Relaxed surfaces of MnCr8 (I4/mmm)

Miller indices refer to the conventional cell with roughly a = 8.9 Å, c = 3.0 Å. A slab's termination, or an adsorbate's site, needn't be the most stable one. Unless it was free, the lattice is the bulk crystal's, which may come from another functional.

A (001) slab (64 Cr and 8 Mn atoms), relaxed in r2SCAN:
72
Lattice="8.9193 0 0 0 8.9193 0 0 0 24.6778" pbc="T T F"
Mn 4.46 4.46 7.015
Cr 1.502 1.502 7.07
Cr 4.46 1.494 7.081
Cr 7.418 1.502 7.07
Cr 1.494 4.46 7.081
Cr 7.425 4.46 7.081
Cr 1.502 7.418 7.07
Cr 4.46 7.425 7.081
Cr 7.418 7.418 7.07
Mn 0 0 8.547
Cr 2.966 0 8.565
Cr 5.953 0 8.565
Cr 0 2.966 8.565
Cr 2.973 2.973 8.56
Cr 5.946 2.973 8.56
Cr 2.973 5.946 8.56
Cr 5.946 5.946 8.56
Cr 0 5.953 8.565
Cr 1.491 1.491 10.088
Cr 4.46 1.49 10.088
Cr 7.428 1.491 10.088
Cr 1.49 4.46 10.088
Mn 4.46 4.46 10.096
Cr 7.429 4.46 10.088
Cr 1.491 7.428 10.088
Cr 4.46 7.429 10.088
Cr 7.428 7.428 10.088
Mn 0 0 11.57
Cr 2.971 0 11.588
Cr 5.949 0 11.588
Cr 0 2.971 11.588
Cr 2.967 2.967 11.587
Cr 5.952 2.967 11.587
Cr 0 5.949 11.588
Cr 2.967 5.952 11.587
Cr 5.952 5.952 11.587
Cr 1.493 1.493 13.091
Cr 4.46 1.489 13.09
Cr 7.427 1.493 13.091
Cr 1.489 4.46 13.09
Mn 4.46 4.46 13.108
Cr 7.43 4.46 13.09
Cr 1.493 7.427 13.091
Cr 4.46 7.43 13.09
Cr 7.427 7.427 13.091
Mn 0 0 14.582
Cr 2.969 0 14.59
Cr 5.95 0 14.59
Cr 0 2.969 14.59
Cr 2.968 2.968 14.59
Cr 5.951 2.968 14.59
Cr 0 5.95 14.59
Cr 2.968 5.951 14.59
Cr 5.951 5.951 14.59
Cr 1.487 1.487 16.117
Cr 4.46 1.494 16.113
Cr 7.433 1.487 16.117
Cr 1.494 4.46 16.113
Mn 4.46 4.46 16.13
Cr 7.426 4.46 16.113
Cr 1.487 7.433 16.117
Cr 4.46 7.426 16.113
Cr 7.433 7.433 16.117
Cr 2.966 0 17.596
Cr 5.954 0 17.596
Cr 0 2.966 17.596
Cr 2.958 2.958 17.608
Cr 5.961 2.958 17.608
Cr 0 5.954 17.596
Cr 2.958 5.961 17.608
Cr 5.961 5.961 17.608
Mn 0 0 17.663

A (301) slab (80 Cr and 10 Mn atoms), relaxed in r2SCAN:
90
Lattice="8.9193 0 0 0 12.6089 0 0 0 22.6967" pbc="T T F"
Cr 0 0.022 7.138
Cr 2.98 0.009 7.143
Cr 5.939 0.009 7.143
Cr 1.503 2.111 7.127
Mn 4.46 2.107 7.078
Cr 7.416 2.111 7.127
Cr 0 4.208 7.14
Cr 2.969 4.217 7.126
Cr 5.95 4.217 7.126
Cr 1.479 6.313 7.143
Cr 4.46 6.327 7.138
Cr 7.44 6.313 7.143
Mn 0 8.411 7.078
Cr 2.957 8.416 7.127
Cr 5.963 8.416 7.127
Cr 1.49 10.521 7.126
Cr 4.46 10.513 7.14
Cr 7.429 10.521 7.126
Cr 1.492 0.012 9.234
Cr 4.46 0.006 9.24
Cr 7.428 0.012 9.234
Cr 0 2.105 9.239
Cr 2.971 2.096 9.237
Cr 5.948 2.096 9.237
Cr 1.494 4.203 9.238
Mn 4.46 4.201 9.226
Cr 7.425 4.203 9.238
Cr 0 6.31 9.24
Cr 2.968 6.316 9.234
Cr 5.951 6.316 9.234
Cr 1.488 8.401 9.237
Cr 4.46 8.41 9.239
Cr 7.431 8.401 9.237
Mn 0 10.505 9.226
Cr 2.965 10.507 9.238
Cr 5.954 10.507 9.238
Mn 0 0 11.348
Cr 2.966 0 11.348
Cr 5.953 0 11.348
Cr 1.491 2.107 11.347
Cr 4.46 2.103 11.349
Cr 7.429 2.107 11.347
Cr 0 4.201 11.348
Cr 2.969 4.197 11.35
Cr 5.95 4.197 11.35
Cr 1.494 6.304 11.348
Mn 4.46 6.304 11.348
Cr 7.426 6.304 11.348
Cr 0 8.407 11.349
Cr 2.969 8.412 11.347
Cr 5.95 8.412 11.347
Cr 1.491 10.501 11.35
Cr 4.46 10.506 11.348
Cr 7.429 10.501 11.35
Mn 0 2.104 13.47
Cr 2.965 2.102 13.459
Cr 5.954 2.102 13.459
Cr 1.488 4.208 13.46
Cr 4.46 4.199 13.458
Cr 7.431 4.208 13.46
Cr 0 6.299 13.457
Cr 2.968 6.293 13.462
Cr 5.951 6.293 13.462
Cr 1.494 8.406 13.459
Mn 4.46 8.408 13.47
Cr 7.425 8.406 13.459
Cr 0 10.503 13.458
Cr 2.971 10.512 13.46
Cr 5.948 10.512 13.46
Cr 1.492 12.597 13.462
Cr 4.46 12.603 13.457
Cr 7.428 12.597 13.462
Cr 1.49 2.088 15.571
Cr 4.46 2.096 15.557
Cr 7.429 2.088 15.571
Mn 0 4.198 15.619
Cr 2.957 4.193 15.569
Cr 5.963 4.193 15.569
Cr 1.479 6.296 15.553
Cr 4.46 6.282 15.559
Cr 7.44 6.296 15.553
Cr 0 8.401 15.557
Cr 2.969 8.392 15.571
Cr 5.95 8.392 15.571
Cr 1.503 10.497 15.569
Mn 4.46 10.502 15.619
Cr 7.416 10.497 15.569
Cr 0 12.587 15.559
Cr 2.98 12.6 15.553
Cr 5.939 12.6 15.553

A (110) slab (32 Cr and 4 Mn atoms), relaxed in r2SCAN with the first 12 atoms held:
36
Lattice="2.9708 0 0 0 12.6138 0 0 0 24.7924" pbc="T T F"
Cr 1.485 0 11.334
Cr 0 2.101 11.346
Cr 1.485 4.206 11.346
Cr 0 6.307 11.334
Cr 1.485 8.408 11.346
Cr 0 10.512 11.346
Mn 0 0 13.447
Cr 1.485 2.113 13.447
Cr 0 4.194 13.447
Mn 1.485 6.307 13.447
Cr 0 8.42 13.447
Cr 1.485 10.501 13.447
Mn 1.485 0 7.057
Cr 0 2.098 7.149
Cr 1.485 4.209 7.149
Mn 0 6.307 7.057
Cr 1.485 8.405 7.149
Cr 0 10.516 7.149
Cr 0 0 9.225
Cr 1.485 2.094 9.237
Cr 0 4.213 9.237
Cr 1.485 6.307 9.225
Cr 0 8.401 9.237
Cr 1.485 10.52 9.237
Cr 0 2.1 15.55
Cr 1.485 4.206 15.55
Cr 1.485 8.407 15.55
Cr 0 10.513 15.55
Cr 1.485 0 15.567
Cr 0 6.307 15.567
Cr 1.485 2.103 17.646
Cr 0 4.204 17.646
Cr 0 8.41 17.646
Cr 1.485 10.511 17.646
Cr 0 0 17.652
Cr 1.485 6.307 17.652

A (211) slab (80 Cr and 10 Mn atoms), relaxed in r2SCAN:
90
Lattice="9.401 0 0 -1.8776 10.5513 0 0 0 25.4002" pbc="T T F"
Cr 3.821 1.379 7.151
Cr 1.96 3.143 7.151
Cr 0.052 4.896 7.151
Cr 7.582 6.655 7.151
Cr 5.722 8.418 7.151
Cr 3.813 10.172 7.151
Mn 4.809 3.726 7.808
Mn -0.83 9.002 7.808
Cr 8.556 0.205 7.866
Cr 6.678 1.959 7.878
Cr 2.917 5.48 7.866
Cr 1.038 7.235 7.878
Cr 1.911 0.717 8.731
Cr 0.034 2.469 8.74
Cr 7.538 4.229 8.729
Cr 5.672 5.993 8.731
Cr 3.795 7.745 8.74
Cr 1.899 9.505 8.729
Cr 4.732 1.233 9.488
Cr 2.854 2.983 9.489
Cr 0.977 4.745 9.494
Cr -0.908 6.509 9.488
Cr 6.616 8.259 9.489
Cr 4.739 10.02 9.494
Cr 7.529 1.745 10.297
Cr 5.658 3.494 10.29
Mn 3.773 5.257 10.291
Cr 1.89 7.021 10.297
Cr 0.019 8.77 10.29
Mn -1.866 10.532 10.291
Cr 2.821 0.498 11.109
Cr 0.955 2.263 11.112
Cr 8.467 4.012 11.115
Cr 6.583 5.774 11.109
Cr 4.717 7.539 11.112
Cr 2.828 9.287 11.115
Cr 5.652 0.998 11.894
Cr 3.769 2.758 11.892
Cr 1.884 4.506 11.896
Cr 0.013 6.274 11.894
Cr 7.531 8.034 11.892
Cr 5.646 9.782 11.896
Mn 8.462 1.506 12.7
Cr 6.576 3.271 12.696
Cr 4.709 5.017 12.704
Mn 2.823 6.782 12.7
Cr 0.937 8.546 12.696
Cr -0.93 10.292 12.704
Cr 3.754 0.254 13.509
Cr 1.872 2.014 13.507
Cr 0 3.781 13.504
Cr 7.516 5.529 13.509
Cr 5.633 7.289 13.507
Cr 3.761 9.057 13.504
Cr 6.568 0.749 14.288
Cr 4.702 2.514 14.291
Cr 2.818 4.276 14.285
Cr 0.929 6.024 14.288
Cr -0.937 7.789 14.291
Cr 6.58 9.551 14.285
Cr -0.006 1.266 15.103
Mn 7.512 3.031 15.109
Cr 5.627 4.793 15.11
Cr 3.756 6.542 15.103
Mn 1.873 8.306 15.109
Cr -0.012 10.069 15.11
Cr 4.669 0.029 15.911
Cr 2.792 1.779 15.912
Cr 0.907 3.543 15.906
Cr 8.431 5.304 15.911
Cr 6.554 7.054 15.912
Cr 4.669 8.818 15.906
Cr 7.49 0.542 16.66
Cr 5.613 2.294 16.669
Cr 3.747 4.058 16.671
Cr 1.85 5.818 16.66
Cr -0.027 7.57 16.669
Cr 7.509 9.334 16.671
Cr 0.846 1.053 17.522
Cr 8.368 2.807 17.534
Cr 4.607 6.328 17.522
Cr 2.729 8.083 17.534
Mn 6.476 4.561 17.593
Mn 0.837 9.837 17.593
Cr 3.703 1.633 18.249
Cr 1.833 3.391 18.249
Cr -0.076 5.145 18.249
Cr 7.464 6.908 18.249
Cr 5.594 8.667 18.249
Cr 3.685 10.42 18.249

A (310) slab (64 Cr and 8 Mn atoms), relaxed in r2SCAN:
72
Lattice="2.9708 0 0 0 28.2053 0 0 0 24.6316" pbc="T T F"
Cr 0 3.601 7.072
Cr 1.485 8.326 7.12
Cr 0 13.026 7.113
Cr 1.485 17.704 7.072
Cr 0 22.429 7.12
Cr 1.485 27.128 7.113
Cr 0 0.852 8.041
Mn 1.485 5.56 7.968
Cr 0 10.263 8.007
Cr 1.485 14.955 8.041
Mn 0 19.663 7.968
Cr 1.485 24.366 8.007
Cr 1.485 2.779 8.989
Cr 0 7.476 9.005
Cr 1.485 12.172 8.999
Cr 0 16.881 8.989
Cr 1.485 21.578 9.005
Cr 0 26.274 8.999
Cr 0 4.682 9.928
Cr 1.485 9.371 9.925
Cr 0 14.071 9.94
Cr 1.485 18.785 9.928
Cr 0 23.473 9.925
Cr 1.485 28.173 9.94
Cr 0 1.871 10.892
Cr 1.485 6.567 10.893
Mn 0 11.269 10.903
Cr 1.485 15.973 10.892
Cr 0 20.669 10.893
Mn 1.485 25.372 10.903
Cr 1.485 3.764 11.83
Cr 0 8.466 11.84
Cr 0 17.866 11.83
Cr 1.485 22.568 11.84
Cr 1.485 13.166 11.854
Cr 0 27.268 11.854
Cr 1.485 0.937 12.777
Cr 0 5.637 12.791
Cr 1.485 10.339 12.802
Cr 0 15.04 12.777
Cr 1.485 19.739 12.791
Cr 0 24.441 12.802
Mn 0 2.833 13.728
Cr 1.485 7.536 13.739
Cr 0 12.232 13.739
Mn 1.485 16.936 13.728
Cr 0 21.638 13.739
Cr 1.485 26.334 13.739
Cr 0 0.032 14.691
Cr 1.485 4.732 14.707
Cr 0 9.421 14.704
Cr 1.485 14.134 14.691
Cr 0 18.835 14.707
Cr 1.485 23.523 14.704
Cr 1.485 1.931 15.633
Cr 0 6.627 15.626
Cr 1.485 11.324 15.643
Cr 0 16.033 15.633
Cr 1.485 20.73 15.626
Cr 0 25.427 15.643
Cr 0 3.84 16.625
Cr 0 13.25 16.591
Cr 1.485 17.942 16.625
Cr 1.485 27.353 16.591
Mn 1.485 8.542 16.663
Mn 0 22.645 16.663
Cr 0 1.077 17.519
Cr 1.485 5.776 17.511
Cr 1.485 15.18 17.519
Cr 0 19.879 17.511
Cr 0 10.502 17.56
Cr 1.485 24.604 17.56

A (100) slab (32 Cr and 4 Mn atoms), relaxed in r2SCAN:
36
Lattice="2.9708 0 0 0 8.9193 0 0 0 30.6473" pbc="T T F"
Cr 1.485 1.516 7.033
Cr 1.485 4.46 7.047
Cr 1.485 7.403 7.033
Mn 0 0 8.533
Cr 0 2.965 8.55
Cr 0 5.954 8.55
Cr 1.485 1.486 10.085
Cr 1.485 4.46 10.068
Cr 1.485 7.433 10.085
Cr 0 0 11.569
Cr 0 2.969 11.569
Cr 0 5.95 11.569
Cr 1.485 1.492 13.076
Mn 1.485 4.46 13.085
Cr 1.485 7.427 13.076
Cr 0 0 14.567
Cr 0 2.969 14.586
Cr 0 5.95 14.586
Cr 1.485 1.49 16.061
Cr 1.485 4.46 16.08
Cr 1.485 7.429 16.061
Mn 0 0 17.562
Cr 0 2.967 17.571
Cr 0 5.952 17.571
Cr 1.485 1.491 19.078
Cr 1.485 4.46 19.078
Cr 1.485 7.429 19.078
Cr 0 0 20.579
Cr 0 2.974 20.563
Cr 0 5.946 20.563
Cr 1.485 1.494 22.097
Mn 1.485 4.46 22.114
Cr 1.485 7.425 22.097
Cr 0 0 23.601
Cr 0 2.944 23.614
Cr 0 5.976 23.614

A (210) slab (48 Cr and 6 Mn atoms, net moment 0.4 μB), relaxed in r2SCAN with the first 24 atoms held:
54
Lattice="2.9708 0 0 0 19.9441 0 0 0 25.5931" pbc="T T F"
Cr 0 2.66 10.475
Cr 0 9.308 10.474
Cr 0 15.945 10.471
Cr 1.485 4.657 11.129
Cr 1.485 11.298 11.149
Mn 1.485 17.95 11.139
Cr 0 0.01 11.807
Cr 0 6.647 11.804
Cr 0 13.295 11.803
Cr 1.485 1.984 12.465
Cr 1.485 8.643 12.47
Cr 1.485 15.292 12.468
Mn 0 3.989 13.133
Cr 0 10.64 13.123
Cr 0 17.282 13.144
Cr 1.485 5.993 13.802
Cr 1.485 12.63 13.799
Cr 1.485 19.279 13.797
Cr 0 1.331 14.462
Cr 0 7.967 14.46
Cr 0 14.626 14.464
Cr 1.485 3.321 15.138
Mn 1.485 9.972 15.128
Cr 1.485 16.624 15.118
Mn 1.485 5.834 7.077
Cr 1.485 12.502 7.089
Cr 1.485 19.144 7.141
Cr 0 1.246 7.784
Cr 0 7.881 7.784
Cr 0 14.531 7.777
Cr 1.485 16.555 8.426
Cr 1.485 3.28 8.472
Cr 1.485 9.892 8.462
Cr 0 5.285 9.13
Mn 0 11.917 9.137
Cr 0 18.566 9.13
Cr 1.485 0.636 9.787
Cr 1.485 7.288 9.794
Cr 1.485 13.946 9.787
Cr 0 5.34 15.82
Cr 0 11.992 15.826
Cr 0 18.635 15.823
Cr 1.485 13.999 16.444
Cr 1.485 0.719 16.455
Cr 1.485 7.36 16.455
Cr 0 2.719 17.145
Cr 0 9.357 17.167
Mn 0 16.013 17.196
Cr 1.485 4.743 17.826
Cr 1.485 18.054 17.821
Cr 1.485 11.381 17.851
Cr 0 13.432 18.437
Cr 0 0.165 18.458
Cr 0 6.794 18.476

A (110) slab (32 Cr and 4 Mn atoms), relaxed in r2SCAN:
36
Lattice="2.9708 0 0 0 12.6138 0 0 0 24.8131" pbc="T T F"
Cr 1.485 0 7.128
Cr 0 2.109 7.124
Cr 1.485 4.198 7.124
Cr 0 6.307 7.128
Cr 1.485 8.416 7.124
Cr 0 10.505 7.124
Mn 0 0 9.235
Cr 1.485 2.117 9.246
Cr 0 4.19 9.246
Mn 1.485 6.307 9.235
Cr 0 8.424 9.246
Cr 1.485 10.497 9.246
Cr 1.485 0 11.353
Cr 0 2.098 11.353
Cr 1.485 4.209 11.353
Cr 0 6.307 11.353
Cr 1.485 8.405 11.353
Cr 0 10.516 11.353
Cr 0 0 13.46
Cr 1.485 2.098 13.46
Cr 0 4.209 13.46
Cr 1.485 6.307 13.46
Cr 0 8.405 13.46
Cr 1.485 10.516 13.46
Mn 1.485 0 15.578
Cr 0 2.117 15.568
Cr 1.485 4.19 15.568
Mn 0 6.307 15.578
Cr 1.485 8.424 15.568
Cr 0 10.497 15.568
Cr 0 0 17.685
Cr 1.485 2.109 17.689
Cr 0 4.198 17.689
Cr 1.485 6.307 17.685
Cr 0 8.416 17.689
Cr 1.485 10.505 17.689

A (101) slab (64 Cr and 8 Mn atoms), relaxed in r2SCAN:
72
Lattice="8.9193 0 0 0 9.401 0 0 0 24.6139" pbc="T T F"
Cr 0 2.685 7.106
Cr 2.964 2.68 7.079
Cr 5.955 2.68 7.079
Cr 1.495 7.381 7.079
Cr 4.46 7.385 7.106
Cr 7.424 7.381 7.079
Cr 1.501 4.617 8.004
Mn 4.46 4.617 7.98
Cr 7.419 4.617 8.004
Mn 0 9.317 7.98
Cr 2.959 9.317 8.004
Cr 5.96 9.317 8.004
Cr 1.488 1.831 8.986
Cr 4.46 1.835 8.983
Cr 7.432 1.831 8.986
Cr 0 6.535 8.983
Cr 2.972 6.532 8.986
Cr 5.947 6.532 8.986
Cr 0 3.73 9.92
Cr 2.967 3.729 9.918
Cr 5.953 3.729 9.918
Cr 1.493 8.43 9.918
Cr 4.46 8.43 9.92
Cr 7.426 8.43 9.918
Mn 0 0.922 10.886
Cr 2.969 0.927 10.885
Cr 5.95 0.927 10.885
Cr 1.491 5.627 10.885
Mn 4.46 5.622 10.886
Cr 7.429 5.627 10.885
Cr 1.493 2.823 11.832
Cr 4.46 2.821 11.834
Cr 7.427 2.823 11.832
Cr 0 7.522 11.834
Cr 2.967 7.524 11.832
Cr 5.952 7.524 11.832
Cr 0 4.696 12.78
Cr 2.967 4.694 12.782
Cr 5.952 4.694 12.782
Cr 1.493 9.394 12.782
Cr 4.46 9.396 12.78
Cr 7.427 9.394 12.782
Mn 0 1.895 13.728
Cr 2.969 1.889 13.729
Cr 5.95 1.889 13.729
Cr 1.491 6.59 13.729
Mn 4.46 6.595 13.728
Cr 7.429 6.59 13.729
Cr 1.493 3.787 14.696
Cr 4.46 3.787 14.694
Cr 7.426 3.787 14.696
Cr 0 8.488 14.694
Cr 2.967 8.488 14.696
Cr 5.953 8.488 14.696
Cr 1.488 0.985 15.628
Cr 4.46 0.982 15.631
Cr 7.432 0.985 15.628
Cr 0 5.682 15.631
Cr 2.972 5.686 15.628
Cr 5.947 5.686 15.628
Mn 0 2.9 16.634
Cr 2.959 2.9 16.61
Cr 5.96 2.9 16.61
Cr 1.501 7.601 16.61
Mn 4.46 7.601 16.634
Cr 7.419 7.601 16.61
Cr 0 0.132 17.508
Cr 2.964 0.136 17.535
Cr 5.955 0.136 17.535
Cr 1.495 4.837 17.535
Cr 4.46 4.832 17.508
Cr 7.424 4.837 17.535
